Relaxed point defects in TiB2 (P6/mmm)

Each is one defect in a periodic cell, named by the atoms that it adds and removes. Nearby atoms may have rearranged, and its site needn't be the most stable one. Unless it was free, the lattice is the bulk crystal's, which may come from another functional.

Ru in place of one B atom (B53RuTi27), relaxed in r2SCAN:
81
Lattice="9.075 0 -3.2218 -4.5375 7.8592 -3.2218 4.5375 7.8592 3.2218" pbc="T T T"
B 4.541 6.107 -4.832
B 2.999 6.944 -4.829
B 6.082 6.944 -4.834
B 2.841 8.626 -4.832
B 6.241 8.625 -4.832
Ru 4.542 9.608 -4.832
Ti 7.501 2.656 -3.278
Ti 4.534 2.623 -3.222
Ti 0.003 5.235 -3.221
Ti 3.026 5.235 -3.219
Ti 6.053 5.241 -3.221
Ti -1.491 7.843 -3.229
Ti 1.498 7.843 -3.213
Ti 4.538 7.788 -3.163
Ti 7.59 7.854 -3.212
Ti 0.003 10.48 -3.221
Ti 2.966 10.52 -3.164
Ti 6.118 10.515 -3.163
Ti 7.565 13.1 -3.221
B 4.513 0.875 -1.615
B 3.022 1.743 -1.619
B 6.001 1.745 -1.612
B 0.005 3.494 -1.61
B 3.03 3.496 -1.618
B 6.047 3.498 -1.61
B 9.078 3.712 -1.61
B -1.502 4.365 -1.619
B 1.516 4.376 -1.618
B 4.541 4.368 -1.61
B 7.542 4.415 -1.607
B 10.614 4.415 -1.612
B -1.496 6.09 -1.615
B 1.52 6.112 -1.61
B 4.54 6.112 -1.602
B 7.551 6.138 -1.604
B 10.605 6.138 -1.615
B 0.009 6.984 -1.61
B 3.022 6.983 -1.602
B 6.055 6.996 -1.601
B 9.078 6.995 -1.61
B 0.031 8.734 -1.604
B 3.029 8.732 -1.609
B 6.054 8.736 -1.609
B 9.078 8.739 -1.61
B -1.457 9.604 -1.607
B 1.522 9.602 -1.601
B 4.541 9.607 -1.613
B 7.573 9.604 -1.602
B 10.583 9.604 -1.617
B -1.503 11.358 -1.61
B 1.513 11.355 -1.602
B 4.538 11.354 -1.609
B 7.568 11.355 -1.602
B 10.588 11.355 -1.618
B 0.003 12.227 -1.61
B 3.027 12.235 -1.602
B 6.045 12.225 -1.6
B 9.078 12.227 -1.61
B 6.039 13.949 -1.604
B 3.024 13.971 -1.61
B 4.534 14.843 -1.61
Ti 1.578 2.661 -0.057
Ti 3.033 5.246 0
Ti 6.048 5.246 0.003
Ti 0.01 5.266 -0.007
Ti 9.071 5.266 0.009
Ti 1.521 7.864 0.001
Ti 4.54 7.866 0.001
Ti 7.56 7.864 0.001
Ti 10.566 7.854 -0.007
Ti 0.01 10.482 0.003
Ti 3.032 10.478 0.001
Ti 6.049 10.478 0.001
Ti 1.518 13.093 0
B 4.541 6.112 1.604
B 3.026 6.996 1.603
B 6.06 6.983 1.605
B 3.027 8.736 1.612
B 6.052 8.732 1.611
B 4.541 9.607 1.616
Ti 4.543 7.788 3.166

Pt in place of one Ti atom (B54PtTi26), relaxed in r2SCAN:
81
Lattice="9.075 0 -3.2218 -4.5375 7.8592 -3.2218 4.5375 7.8592 3.2218" pbc="T T T"
B 4.535 6.098 -4.779
B 3.014 6.977 -4.779
B 6.064 6.981 -4.779
B 3.014 8.742 -4.779
B 6.064 8.738 -4.779
B 4.535 9.62 -4.779
Ti 4.547 2.614 -3.222
Ti 7.561 2.622 -3.222
Ti -0.01 5.245 -3.222
Ti 3.023 5.236 -3.218
Ti 6.045 5.248 -3.224
Ti -1.509 7.859 -3.222
Ti 1.522 7.859 -3.224
Ti 4.537 7.859 -3.175
Ti 7.566 7.859 -3.218
Ti 3.023 10.482 -3.218
Ti 6.045 10.47 -3.224
Ti 7.561 13.096 -3.222
B 4.537 0.874 -1.611
B 3.025 1.745 -1.614
B 6.049 1.745 -1.608
B -0.001 3.493 -1.614
B 3.022 3.489 -1.61
B 6.053 3.489 -1.612
B 9.076 3.493 -1.608
B -1.512 4.366 -1.611
B 1.511 4.362 -1.61
B 4.537 4.36 -1.611
B 7.564 4.362 -1.612
B 10.587 4.366 -1.611
B -1.513 6.112 -1.608
B 1.507 6.11 -1.611
B 4.537 6.107 -1.611
B 7.568 6.11 -1.611
B 10.588 6.112 -1.614
B -0.005 6.986 -1.612
B 3.02 6.983 -1.611
B 6.055 6.983 -1.611
B 9.08 6.986 -1.61
B -0.005 8.732 -1.612
B 3.02 8.735 -1.611
B 6.055 8.735 -1.611
B 9.08 8.732 -1.61
B -1.513 9.607 -1.608
B 1.507 9.609 -1.611
B 4.537 9.611 -1.611
B 7.568 9.609 -1.611
B 10.588 9.607 -1.614
B -1.512 11.352 -1.611
B 1.511 11.356 -1.61
B 4.537 11.358 -1.611
B 7.564 11.356 -1.612
B 10.587 11.352 -1.611
B -0.001 12.226 -1.614
B 3.022 12.229 -1.61
B 6.053 12.229 -1.612
B 9.076 12.226 -1.608
B 3.025 13.973 -1.614
B 6.049 13.973 -1.608
B 4.537 14.845 -1.611
Pt 0 0 0
Ti 1.514 2.622 0
Ti 4.528 2.614 0
Ti 0 5.228 0
Ti 3.03 5.248 0.002
Ti 6.052 5.236 -0.004
Ti 9.085 5.245 0
Ti 1.509 7.859 -0.004
Ti 4.537 7.859 -0.047
Ti 7.552 7.859 0.002
Ti 10.584 7.859 0
Ti 0 10.49 0
Ti 3.03 10.47 0.002
Ti 6.052 10.482 -0.004
Ti 1.514 13.096 0
B 4.54 6.098 1.557
B 3.011 6.981 1.557
B 6.061 6.977 1.557
B 3.011 8.738 1.557
B 6.061 8.742 1.557
B 4.54 9.62 1.557

Pt in place of one B atom (B53PtTi27), relaxed in r2SCAN:
81
Lattice="9.075 0 -3.2218 -4.5375 7.8592 -3.2218 4.5375 7.8592 3.2218" pbc="T T T"
B 4.537 6.111 -4.833
B 2.997 6.944 -4.83
B 6.078 6.944 -4.835
B 2.826 8.617 -4.833
B 6.249 8.617 -4.833
Pt 4.537 9.606 -4.833
Ti 7.48 2.668 -3.302
Ti 3.026 5.234 -3.219
Ti 6.048 5.238 -3.222
Ti -1.493 7.843 -3.231
Ti 1.493 7.843 -3.213
Ti 7.586 7.851 -3.213
Ti 7.565 13.097 -3.222
Ti 4.539 7.763 -3.141
Ti 2.942 10.526 -3.141
Ti 6.132 10.528 -3.141
B 4.511 0.874 -1.617
B 3.021 1.742 -1.622
B 5.999 1.743 -1.613
B 0.003 3.492 -1.611
B 3.034 3.497 -1.625
B 6.049 3.494 -1.611
B 9.075 3.723 -1.611
B -1.507 4.365 -1.622
B 1.515 4.374 -1.62
B 4.541 4.364 -1.611
B 7.54 4.412 -1.608
B 10.61 4.412 -1.613
B -1.5 6.089 -1.617
B 1.516 6.111 -1.611
B 4.539 6.103 -1.597
B 7.549 6.135 -1.604
B 10.601 6.135 -1.617
B 0.005 6.983 -1.611
B 3.019 6.98 -1.601
B 6.052 6.991 -1.6
B 9.075 6.992 -1.611
B 0.027 8.733 -1.604
B 3.027 8.731 -1.611
B 6.05 8.735 -1.611
B 9.075 8.737 -1.611
B -1.462 9.602 -1.608
B 1.516 9.602 -1.6
B 4.537 9.606 -1.613
B 7.57 9.604 -1.601
B 10.58 9.604 -1.62
B -1.511 11.353 -1.611
B 1.504 11.356 -1.597
B 4.535 11.351 -1.611
B 7.57 11.358 -1.597
B 10.58 11.358 -1.625
B -0.004 12.223 -1.611
B 3.023 12.233 -1.601
B 6.044 12.224 -1.6
B 9.075 12.23 -1.611
B 6.037 13.948 -1.604
B 3.021 13.97 -1.611
B 4.532 14.842 -1.611
Ti 1.596 2.667 -0.08
Ti 4.537 2.622 0
Ti 3.03 5.242 -0.003
Ti 6.045 5.242 0.003
Ti 0.004 5.264 -0.009
Ti 9.071 5.264 0.009
Ti 1.516 7.861 0
Ti 4.537 7.862 0
Ti 7.559 7.861 0
Ti 10.564 7.851 -0.009
Ti 0.005 10.482 0.003
Ti 3.028 10.477 0
Ti 6.047 10.477 0
Ti 9.07 10.482 -0.003
Ti 1.512 13.093 -0.003
Ti 4.537 13.095 0
B 4.536 6.103 1.597
B 3.023 6.991 1.6
B 6.056 6.98 1.601
B 3.025 8.735 1.611
B 6.048 8.731 1.611
B 4.537 9.606 1.613
Ti 4.536 7.763 3.141

Bi in place of one Ti atom (B54BiTi26), relaxed in r2SCAN:
81
Lattice="9.075 0 -3.2218 -4.5375 7.8592 -3.2218 4.5375 7.8592 3.2218" pbc="T T T"
B 4.541 6.074 -4.698
B 2.993 6.968 -4.698
B 6.087 6.967 -4.698
B 2.993 8.753 -4.698
B 6.087 8.755 -4.698
B 4.541 9.648 -4.698
Ti 4.555 2.613 -3.221
Ti 7.56 2.631 -3.221
Ti -0.011 5.249 -3.221
Ti 3.017 5.222 -3.191
Ti 6.069 5.214 -3.192
Bi -4.534 7.861 -3.221
Ti -1.499 7.861 -3.221
Ti 1.485 7.861 -3.191
Ti 4.541 7.861 -3.161
Ti 7.588 7.861 -3.191
Ti -0.011 10.473 -3.221
Ti 3.017 10.5 -3.191
Ti 6.068 10.507 -3.192
Ti 4.555 13.109 -3.221
Ti 7.56 13.091 -3.221
B 4.541 0.874 -1.61
B 3.034 1.747 -1.627
B 6.047 1.747 -1.593
B -0.001 3.499 -1.627
B 3.025 3.485 -1.617
B 6.056 3.485 -1.602
B 9.082 3.499 -1.593
B -1.51 4.368 -1.61
B 1.509 4.361 -1.617
B 4.541 4.356 -1.61
B 7.572 4.361 -1.602
B 10.591 4.368 -1.61
B -1.508 6.109 -1.593
B 1.505 6.108 -1.61
B 4.541 6.104 -1.61
B 7.576 6.108 -1.61
B 10.589 6.109 -1.627
B -0.006 6.985 -1.602
B 3.019 6.982 -1.61
B 6.062 6.982 -1.61
B 9.088 6.985 -1.618
B -0.007 8.736 -1.602
B 3.019 8.739 -1.61
B 6.062 8.739 -1.61
B 9.088 8.736 -1.618
B -1.508 9.613 -1.593
B 1.505 9.613 -1.61
B 4.541 9.618 -1.61
B 7.576 9.614 -1.61
B 10.589 9.613 -1.627
B -1.51 11.354 -1.61
B 1.509 11.361 -1.618
B 4.541 11.366 -1.61
B 7.572 11.361 -1.602
B 10.591 11.354 -1.61
B -0.001 12.223 -1.627
B 3.025 12.237 -1.617
B 6.056 12.237 -1.602
B 9.082 12.223 -1.593
B 3.034 13.975 -1.627
B 6.047 13.975 -1.593
B 4.541 14.848 -1.61
Ti 4.541 7.861 -0.058
Ti 1.521 2.631 0.001
Ti 0.003 5.225 0.001
Ti 3.013 5.214 -0.028
Ti 6.064 5.222 -0.029
Ti 1.493 7.861 -0.029
Ti 7.597 7.861 -0.028
Ti 10.58 7.861 0.001
Ti 0.003 10.497 0.001
Ti 3.013 10.507 -0.028
Ti 6.064 10.5 -0.029
Ti 1.521 13.091 0.001
B 4.54 6.074 1.479
B 2.994 6.967 1.479
B 6.088 6.968 1.479
B 2.994 8.755 1.479
B 6.088 8.753 1.479
B 4.54 9.648 1.479

Bi in place of one B atom (B53BiTi27), relaxed in r2SCAN:
81
Lattice="9.075 0 -3.2218 -4.5375 7.8592 -3.2218 4.5375 7.8592 3.2218" pbc="T T T"
B 4.537 6.103 -4.833
B 2.998 6.923 -4.829
B 6.077 6.923 -4.837
B 2.726 8.56 -4.833
B 6.349 8.56 -4.833
Bi 4.537 9.606 -4.833
Ti 7.446 2.688 -3.328
Ti 3.024 5.234 -3.214
Ti 6.047 5.238 -3.222
Ti -1.483 7.837 -3.25
Ti 1.483 7.837 -3.194
Ti 7.597 7.844 -3.194
Ti 9.08 10.48 -3.214
Ti 4.533 13.136 -3.194
Ti 7.566 13.097 -3.222
Ti 4.539 7.724 -3.116
Ti 2.908 10.545 -3.116
Ti 6.166 10.547 -3.116
B 4.508 0.873 -1.622
B 3.024 1.743 -1.634
B 5.982 1.754 -1.615
B 0.003 3.493 -1.622
B 3.039 3.5 -1.639
B 6.042 3.498 -1.611
B 9.075 3.838 -1.611
B -1.509 4.367 -1.634
B 1.516 4.376 -1.63
B 4.54 4.365 -1.611
B 7.522 4.421 -1.607
B 10.628 4.421 -1.615
B -1.497 6.088 -1.622
B 1.516 6.111 -1.611
B 4.538 6.097 -1.583
B 7.548 6.138 -1.6
B 10.602 6.138 -1.622
B 0.005 6.983 -1.611
B 3.018 6.978 -1.592
B 6.052 6.989 -1.588
B 9.075 6.991 -1.611
B 0.029 8.732 -1.6
B 3.026 8.73 -1.599
B 6.052 8.735 -1.599
B 9.075 8.736 -1.611
B -1.444 9.613 -1.607
B 1.514 9.602 -1.588
B 4.537 9.606 -1.6
B 7.573 9.604 -1.592
B 10.577 9.604 -1.63
B -1.504 11.357 -1.611
B 1.498 11.359 -1.583
B 4.535 11.353 -1.599
B 7.576 11.361 -1.583
B 10.574 11.361 -1.639
B -0.002 12.224 -1.611
B 3.022 12.235 -1.592
B 6.047 12.226 -1.588
B 9.075 12.228 -1.611
B 6.035 13.947 -1.6
B 3.022 13.97 -1.611
B 4.533 14.842 -1.611
Ti 1.63 2.686 -0.106
Ti 4.537 2.624 0
Ti 3.029 5.243 -0.008
Ti 6.046 5.243 0.008
Ti 0.004 5.276 -0.028
Ti 10.553 7.844 -0.028
Ti 1.517 7.862 0
Ti 4.537 7.86 0
Ti 7.558 7.862 0
Ti 3.026 10.479 0
Ti 6.049 10.479 0
Ti 9.07 10.48 -0.008
Ti 1.514 13.093 -0.008
Ti 4.537 13.093 0
B 4.537 6.097 1.583
B 3.023 6.989 1.588
B 6.057 6.978 1.592
B 3.023 8.735 1.599
B 6.049 8.73 1.599
B 4.537 9.606 1.6
Ti 4.536 7.724 3.116

Au in place of one Ti atom (AuB54Ti26), relaxed in r2SCAN:
81
Lattice="9.075 0 -3.2218 -4.5375 7.8592 -3.2218 4.5375 7.8592 3.2218" pbc="T T T"
B 4.541 6.092 -4.751
B 3.009 6.977 -4.751
B 6.072 6.976 -4.751
B 3.008 8.745 -4.751
B 6.072 8.746 -4.751
B 4.541 9.63 -4.751
Ti 4.553 2.614 -3.221
Ti 7.57 2.614 -3.223
Ti -0.011 5.248 -3.221
Ti 3.024 5.235 -3.21
Ti 6.055 5.238 -3.212
Au -4.526 7.866 -3.22
Ti -1.516 7.861 -3.223
Ti 1.512 7.861 -3.212
Ti 4.54 7.86 -3.165
Ti 7.573 7.861 -3.21
Ti -0.011 10.473 -3.221
Ti 3.024 10.487 -3.21
Ti 6.055 10.484 -3.212
Ti 4.553 13.108 -3.221
Ti 7.571 13.109 -3.223
B 4.541 0.874 -1.61
B 3.029 1.745 -1.62
B 6.052 1.745 -1.6
B 0 3.494 -1.62
B 3.024 3.487 -1.612
B 6.057 3.487 -1.608
B 9.081 3.494 -1.6
B -1.51 4.368 -1.61
B 1.511 4.361 -1.612
B 4.54 4.357 -1.61
B 7.57 4.361 -1.608
B 10.591 4.368 -1.61
B -1.512 6.113 -1.6
B 1.506 6.109 -1.61
B 4.54 6.106 -1.61
B 7.574 6.109 -1.61
B 10.592 6.112 -1.619
B -0.005 6.987 -1.608
B 3.021 6.983 -1.61
B 6.06 6.983 -1.61
B 9.086 6.987 -1.611
B -0.005 8.734 -1.608
B 3.021 8.738 -1.61
B 6.06 8.738 -1.61
B 9.086 8.734 -1.611
B -1.512 9.609 -1.6
B 1.506 9.613 -1.61
B 4.54 9.615 -1.61
B 7.575 9.613 -1.61
B 10.593 9.609 -1.619
B -1.51 11.354 -1.61
B 1.511 11.361 -1.612
B 4.54 11.364 -1.61
B 7.57 11.361 -1.608
B 10.591 11.354 -1.61
B 0 12.228 -1.619
B 3.024 12.234 -1.611
B 6.057 12.234 -1.608
B 9.081 12.228 -1.6
B 3.029 13.976 -1.62
B 6.052 13.976 -1.6
B 4.541 14.847 -1.61
Ti 4.54 7.861 -0.054
Ti 1.512 2.615 0.003
Ti 0.002 5.226 0.001
Ti 3.026 5.238 -0.007
Ti 6.057 5.235 -0.009
Ti 1.508 7.861 -0.009
Ti 7.57 7.861 -0.008
Ti 10.601 7.861 0.003
Ti 0.003 10.495 0.001
Ti 3.026 10.484 -0.007
Ti 6.057 10.487 -0.01
Ti 1.511 13.108 0.003
B 4.54 6.092 1.532
B 3.009 6.976 1.532
B 6.073 6.977 1.531
B 3.009 8.745 1.532
B 6.073 8.745 1.531
B 4.54 9.63 1.531

Au in place of one B atom (AuB53Ti27), relaxed in r2SCAN:
81
Lattice="9.075 0 -3.2218 -4.5375 7.8592 -3.2218 4.5375 7.8592 3.2218" pbc="T T T"
B 4.541 6.112 -4.832
B 3 6.944 -4.829
B 6.081 6.944 -4.835
B 2.809 8.608 -4.832
B 6.272 8.608 -4.832
Au 4.54 9.607 -4.832
Ti 7.474 2.676 -3.305
Ti 4.535 2.625 -3.225
Ti 0.003 5.237 -3.221
Ti 3.028 5.235 -3.217
Ti 6.05 5.24 -3.221
Ti -1.488 7.844 -3.232
Ti 1.494 7.844 -3.209
Ti 7.591 7.851 -3.209
Ti 7.568 13.099 -3.221
Ti 4.543 7.754 -3.136
Ti 2.935 10.532 -3.136
Ti 6.145 10.536 -3.137
B 4.513 0.876 -1.617
B 3.024 1.744 -1.623
B 6.001 1.746 -1.613
B 0.006 3.494 -1.61
B 3.038 3.499 -1.626
B 6.051 3.496 -1.61
B 9.078 3.747 -1.61
B -1.504 4.367 -1.623
B 1.518 4.376 -1.62
B 4.544 4.366 -1.61
B 7.542 4.414 -1.607
B 10.615 4.414 -1.613
B -1.496 6.09 -1.617
B 1.519 6.112 -1.61
B 4.542 6.103 -1.594
B 7.551 6.138 -1.602
B 10.605 6.138 -1.617
B 0.008 6.985 -1.61
B 3.023 6.982 -1.6
B 6.055 6.993 -1.597
B 9.078 6.993 -1.61
B 0.03 8.735 -1.602
B 3.03 8.732 -1.61
B 6.054 8.737 -1.61
B 9.078 8.738 -1.61
B -1.457 9.605 -1.607
B 1.519 9.604 -1.597
B 4.541 9.607 -1.618
B 7.574 9.606 -1.6
B 10.583 9.606 -1.62
B -1.507 11.355 -1.61
B 1.506 11.358 -1.594
B 4.538 11.353 -1.61
B 7.575 11.36 -1.594
B 10.582 11.36 -1.626
B 0 12.225 -1.61
B 3.026 12.235 -1.6
B 6.048 12.226 -1.597
B 9.078 12.231 -1.61
B 6.04 13.95 -1.602
B 3.025 13.972 -1.61
B 4.536 14.844 -1.61
Ti 1.609 2.673 -0.083
Ti 4.541 2.625 0.001
Ti 3.034 5.244 -0.003
Ti 6.048 5.244 0.005
Ti 0.007 5.269 -0.011
Ti 9.074 5.268 0.013
Ti 1.519 7.863 0.001
Ti 4.54 7.865 0.001
Ti 7.562 7.863 0.001
Ti 10.565 7.851 -0.011
Ti 0.008 10.484 0.005
Ti 3.031 10.479 0.001
Ti 6.05 10.479 0.001
Ti 1.515 13.094 -0.003
B 4.539 6.104 1.596
B 3.027 6.993 1.599
B 6.059 6.982 1.602
B 3.028 8.737 1.612
B 6.051 8.732 1.612
B 4.541 9.607 1.621
Ti 4.539 7.754 3.139

Ag in place of one Ti atom (AgB54Ti26), relaxed in r2SCAN:
81
Lattice="9.075 0 -3.2218 -4.5375 7.8592 -3.2218 4.5375 7.8592 3.2218" pbc="T T T"
B 4.538 6.094 -4.766
B 3.008 6.977 -4.766
B 6.066 6.976 -4.766
B 3.008 8.741 -4.766
B 6.066 8.743 -4.766
B 4.538 9.625 -4.766
Ti 4.55 2.613 -3.222
Ti 7.567 2.611 -3.224
Ti -0.012 5.247 -3.222
Ti 3.022 5.234 -3.211
Ti 6.052 5.235 -3.213
Ti -1.522 7.859 -3.224
Ti 1.508 7.859 -3.213
Ti 4.537 7.859 -3.176
Ti 7.569 7.859 -3.211
Ti 3.022 10.484 -3.211
Ti 6.052 10.483 -3.213
Ti 7.567 13.107 -3.224
B 4.537 0.873 -1.611
B 3.025 1.743 -1.621
B 6.05 1.743 -1.6
B -0.003 3.491 -1.621
B 3.021 3.486 -1.613
B 6.054 3.486 -1.608
B 9.078 3.491 -1.6
B -1.513 4.366 -1.611
B 1.508 4.36 -1.613
B 4.537 4.357 -1.611
B 7.567 4.36 -1.608
B 10.588 4.366 -1.611
B -1.515 6.111 -1.6
B 1.504 6.108 -1.611
B 4.537 6.106 -1.611
B 7.571 6.108 -1.611
B 10.59 6.111 -1.621
B -0.008 6.985 -1.608
B 3.019 6.983 -1.611
B 6.056 6.983 -1.611
B 9.083 6.985 -1.613
B -0.008 8.733 -1.608
B 3.019 8.736 -1.611
B 6.056 8.736 -1.611
B 9.083 8.733 -1.613
B -1.515 9.607 -1.6
B 1.504 9.611 -1.611
B 4.537 9.612 -1.611
B 7.571 9.611 -1.611
B 10.59 9.607 -1.621
B -1.513 11.352 -1.611
B 1.508 11.359 -1.613
B 4.537 11.362 -1.611
B 7.567 11.359 -1.608
B 10.588 11.352 -1.611
B -0.003 12.227 -1.621
B 3.021 12.233 -1.613
B 6.054 12.233 -1.608
B 9.078 12.227 -1.6
B 3.025 13.975 -1.621
B 6.05 13.975 -1.6
B 4.537 14.845 -1.611
Ag 0 0 0
Ti 1.508 2.611 0.002
Ti 4.525 2.613 0
Ti 0 5.225 0
Ti 3.023 5.235 -0.009
Ti 6.053 5.234 -0.01
Ti 9.087 5.247 0
Ti 1.506 7.859 -0.01
Ti 4.537 7.859 -0.045
Ti 7.567 7.859 -0.009
Ti 10.597 7.859 0.002
Ti 0 10.493 0
Ti 3.023 10.483 -0.009
Ti 6.053 10.484 -0.01
Ti 1.508 13.107 0.002
B 4.537 6.094 1.544
B 3.009 6.976 1.544
B 6.067 6.977 1.544
B 3.009 8.743 1.544
B 6.067 8.741 1.544
B 4.537 9.625 1.544

Ag in place of one B atom (AgB53Ti27), relaxed in r2SCAN:
81
Lattice="9.075 0 -3.2218 -4.5375 7.8592 -3.2218 4.5375 7.8592 3.2218" pbc="T T T"
B 4.537 6.109 -4.833
B 3.001 6.946 -4.83
B 6.074 6.946 -4.835
B 2.812 8.609 -4.833
B 6.263 8.609 -4.833
Ag 4.537 9.606 -4.833
Ti 7.478 2.671 -3.294
Ti 3.024 5.233 -3.219
Ti 6.047 5.238 -3.222
Ti -1.492 7.843 -3.232
Ti 1.492 7.843 -3.212
Ti 7.587 7.849 -3.212
Ti 7.565 13.097 -3.222
Ti 4.539 7.76 -3.149
Ti 2.938 10.527 -3.149
Ti 6.135 10.53 -3.149
B 4.511 0.874 -1.617
B 3.02 1.743 -1.621
B 6.003 1.745 -1.613
B 0.003 3.492 -1.609
B 3.032 3.496 -1.623
B 6.046 3.495 -1.611
B 9.075 3.739 -1.611
B -1.507 4.364 -1.621
B 1.514 4.373 -1.618
B 4.539 4.365 -1.611
B 7.54 4.407 -1.609
B 10.61 4.407 -1.613
B -1.5 6.089 -1.617
B 1.516 6.111 -1.611
B 4.538 6.105 -1.599
B 7.548 6.135 -1.604
B 10.602 6.135 -1.617
B 0.005 6.983 -1.611
B 3.02 6.981 -1.603
B 6.051 6.992 -1.601
B 9.075 6.991 -1.611
B 0.027 8.733 -1.604
B 3.027 8.73 -1.613
B 6.051 8.735 -1.613
B 9.075 8.737 -1.611
B -1.466 9.604 -1.609
B 1.518 9.602 -1.601
B 4.537 9.606 -1.632
B 7.569 9.604 -1.603
B 10.581 9.604 -1.618
B -1.509 11.354 -1.611
B 1.505 11.356 -1.599
B 4.535 11.351 -1.613
B 7.569 11.357 -1.599
B 10.581 11.357 -1.623
B -0.001 12.225 -1.611
B 3.023 12.232 -1.603
B 6.044 12.223 -1.601
B 9.075 12.227 -1.611
B 6.037 13.948 -1.604
B 3.021 13.97 -1.611
B 4.533 14.842 -1.611
Ti 1.599 2.668 -0.072
Ti 4.537 2.623 0
Ti 3.03 5.243 -0.003
Ti 6.045 5.243 0.003
Ti 0.004 5.265 -0.01
Ti 9.071 5.265 0.01
Ti 10.563 7.849 -0.01
Ti 1.516 7.861 0
Ti 4.537 7.865 0
Ti 7.559 7.861 0
Ti 0.006 10.482 0.003
Ti 3.03 10.476 0
Ti 6.045 10.476 0
Ti 9.069 10.482 -0.003
Ti 1.513 13.092 -0.003
Ti 4.537 13.094 0
B 4.537 6.105 1.599
B 3.024 6.992 1.601
B 6.055 6.981 1.603
B 3.024 8.735 1.613
B 6.048 8.73 1.613
B 4.537 9.606 1.632
Ti 4.536 7.76 3.149

W in place of one B atom (B53Ti27W), relaxed in r2SCAN:
81
Lattice="9.075 0 -3.2218 -4.5375 7.8592 -3.2218 4.5375 7.8592 3.2218" pbc="T T T"
B 4.52 6.104 -4.827
B 2.992 6.958 -4.826
B 6.021 6.98 -4.85
B 2.939 8.681 -4.819
W 4.944 9.377 -4.476
Ti -1.368 7.772 -3.349
Ti 7.51 7.894 -3.259
Ti 4.545 2.628 -3.216
Ti 7.584 2.616 -3.189
Ti -0.012 5.238 -3.209
Ti 3.008 5.23 -3.19
Ti 6.041 5.25 -3.214
Ti 9.063 5.254 -3.214
Ti 1.486 7.846 -3.206
Ti 2.983 10.503 -3.227
Ti 9.069 10.493 -3.217
Ti 7.571 13.128 -3.217
Ti 6.168 10.743 -3.055
Ti 4.367 7.638 -3.046
B -2.686 8.537 -2.157
B 4.544 0.885 -1.65
B 4.526 9.615 -1.67
B 4.55 14.84 -1.659
B 3.032 1.744 -1.642
B 6.032 1.747 -1.609
B -0.004 3.492 -1.603
B 3.024 3.49 -1.611
B 6.052 3.496 -1.607
B 9.077 3.609 -1.598
B -1.511 4.363 -1.603
B 1.503 4.372 -1.608
B 4.535 4.351 -1.595
B 7.551 4.403 -1.603
B 10.599 4.428 -1.612
B -1.518 6.099 -1.611
B 1.484 6.106 -1.581
B 7.543 6.139 -1.619
B 10.585 6.151 -1.62
B -0.015 6.99 -1.603
B 6.032 6.991 -1.601
B 9.058 7.009 -1.625
B 0 8.743 -1.608
B 2.997 8.726 -1.576
B 6.035 8.747 -1.633
B 9.065 8.751 -1.617
B -1.523 9.641 -1.627
B 1.502 9.605 -1.603
B 7.561 9.627 -1.601
B 10.586 9.615 -1.606
B -1.509 11.386 -1.614
B 1.509 11.354 -1.612
B 4.532 11.378 -1.586
B 10.596 11.353 -1.594
B 0.004 12.233 -1.619
B 3.023 12.23 -1.612
B 9.089 12.235 -1.593
B 3.023 13.956 -1.647
B 6.038 13.975 -1.6
B 4.516 6.071 -1.537
B 2.973 6.959 -1.529
B 7.593 11.392 -1.542
B 6.047 12.275 -1.537
Ti 1.537 2.664 -0.065
Ti 4.54 2.623 -0.006
Ti 3.016 5.24 0.017
Ti 6.049 5.237 0.001
Ti 9.072 5.279 -0.001
Ti 1.488 7.877 0.012
Ti 4.533 7.873 -0.011
Ti 7.558 7.867 -0.017
Ti 10.589 7.867 -0.007
Ti 3.019 10.485 0.002
Ti 6.041 10.488 -0.008
Ti 1.512 13.088 -0.004
B 4.54 6.115 1.596
B 3.018 6.999 1.593
B 6.059 6.979 1.578
B 3.022 8.743 1.61
B 6.06 8.728 1.579
B 4.54 9.607 1.603
Ti 4.513 7.813 3.15

Nb in place of one Ti atom (B54NbTi26), relaxed in r2SCAN:
81
Lattice="9.075 0 -3.2218 -4.5375 7.8592 -3.2218 4.5375 7.8592 3.2218" pbc="T T T"
B 4.541 6.103 -4.809
B 3.018 6.982 -4.809
B 6.063 6.982 -4.809
B 3.018 8.74 -4.809
B 6.063 8.74 -4.809
B 4.541 9.619 -4.809
Ti 4.541 2.621 -3.221
Ti 7.565 2.622 -3.221
Ti 0.002 5.242 -3.221
Ti 3.027 5.239 -3.218
Ti 6.055 5.239 -3.217
Nb -4.534 7.861 -3.221
Ti -1.508 7.861 -3.221
Ti 1.512 7.861 -3.217
Ti 4.54 7.861 -3.22
Ti 7.568 7.861 -3.218
Ti 0.002 10.48 -3.221
Ti 3.027 10.483 -3.218
Ti 6.055 10.483 -3.217
Ti 4.541 13.101 -3.221
Ti 7.565 13.099 -3.221
B 4.541 0.875 -1.61
B 3.032 1.75 -1.612
B 6.049 1.75 -1.608
B 0.003 3.499 -1.612
B 3.029 3.495 -1.611
B 6.053 3.495 -1.609
B 9.078 3.499 -1.608
B -1.509 4.368 -1.61
B 1.516 4.369 -1.611
B 4.541 4.368 -1.61
B 7.565 4.369 -1.609
B 10.591 4.368 -1.61
B -1.506 6.112 -1.608
B 1.515 6.114 -1.61
B 4.541 6.114 -1.61
B 7.566 6.114 -1.61
B 10.587 6.112 -1.612
B 0.004 6.988 -1.609
B 3.028 6.988 -1.61
B 6.053 6.988 -1.61
B 9.077 6.988 -1.61
B 0.004 8.734 -1.609
B 3.028 8.734 -1.61
B 6.053 8.734 -1.61
B 9.077 8.734 -1.611
B -1.506 9.61 -1.608
B 1.515 9.607 -1.61
B 4.541 9.607 -1.61
B 7.566 9.607 -1.61
B 10.587 9.61 -1.612
B -1.51 11.354 -1.61
B 1.516 11.353 -1.61
B 4.541 11.354 -1.61
B 7.565 11.353 -1.609
B 10.591 11.354 -1.61
B 0.003 12.223 -1.612
B 3.029 12.226 -1.611
B 6.053 12.226 -1.609
B 9.078 12.223 -1.608
B 3.032 13.971 -1.612
B 6.049 13.971 -1.608
B 4.541 14.847 -1.61
Ti 1.516 2.623 0.001
Ti 0.003 5.24 0.001
Ti 3.027 5.238 -0.002
Ti 6.054 5.239 -0.002
Ti 1.513 7.861 -0.002
Ti 4.541 7.861 0.001
Ti 7.569 7.861 -0.002
Ti 10.59 7.861 0.001
Ti 0.003 10.482 0.001
Ti 3.027 10.483 -0.002
Ti 6.054 10.483 -0.002
Ti 1.516 13.099 0.001
B 4.541 6.103 1.589
B 3.018 6.982 1.589
B 6.063 6.982 1.589
B 3.018 8.74 1.589
B 6.063 8.74 1.589
B 4.541 9.619 1.589
